Relaxed point defects in YKSr2Te4 (Cmmm)

Each is one defect in a periodic cell, named by the atoms that it adds and removes. Nearby atoms may have rearranged, and its site needn't be the most stable one. Unless it was free, the lattice is the bulk crystal's, which may come from another functional.

One Te vacancy (K8Sr16Te31Y8), relaxed in r2SCAN+rVV10:
63
Lattice="0 -9.5056 -9.1747 0 19.0111 0 13.2067 9.5056 18.3494" pbc="T T T"
K 0 4.748 -9.166
K 0 -4.8 -9.145
Te 0 -2.132 -6.881
Te 0 2.114 -6.881
Te 0 7.416 -6.881
Y 0 -0.006 -4.588
Te 3.122 -0.006 -4.585
K 0 4.748 -4.596
Y 0 9.486 -4.572
Te 3.103 9.508 -4.593
K 0 14.211 -4.617
Sr 3.302 -2.383 -2.292
Te 0 -2.131 -2.297
Te 0 2.121 -2.289
Sr 3.301 2.373 -2.295
Sr 3.302 7.122 -2.296
Te 0 7.375 -2.291
Te 0 11.627 -2.299
Sr 3.301 11.878 -2.292
Te 3.103 0.003 0.006
K 6.593 -0.008 0.001
Te 3.471 4.746 0.003
Y 6.592 4.739 0.006
Y 0 9.5 0.001
Te 3.122 9.5 -0.002
Te 3.493 14.25 0.005
Y 0 18.991 -0.015
Sr 3.183 2.366 2.294
Te 6.544 2.618 2.294
Te 6.6 6.867 2.294
Sr 3.301 7.128 2.294
Sr 3.326 11.871 2.294
Te 6.663 12.124 2.294
Te 6.606 16.372 2.294
Sr 3.303 16.631 2.294
Te 3.471 4.746 4.584
Y 6.592 4.739 4.581
Te 9.714 4.745 4.583
K 6.614 9.498 4.586
Y 6.615 14.245 4.581
Te 3.493 14.25 4.583
Te 9.736 14.252 4.584
K 6.593 19.003 4.586
Sr 9.906 2.373 6.88
Te 6.603 2.623 6.881
Te 6.603 6.862 6.881
Sr 9.905 7.122 6.879
Sr 9.906 11.878 6.882
Te 6.603 12.129 6.881
Te 6.603 16.368 6.881
Sr 9.905 16.628 6.883
Te 9.736 4.746 9.178
Te 10.084 9.5 9.172
Te 9.714 14.25 9.179
K 6.614 19.003 9.176
Te 10.103 19.014 9.18
Y 6.615 23.75 9.181
Sr 9.906 7.128 11.468
Sr 9.881 11.871 11.468
Sr 9.903 16.631 11.468
Sr 10.023 21.377 11.468
Te 10.084 9.5 13.764
Te 10.103 19.014 13.756
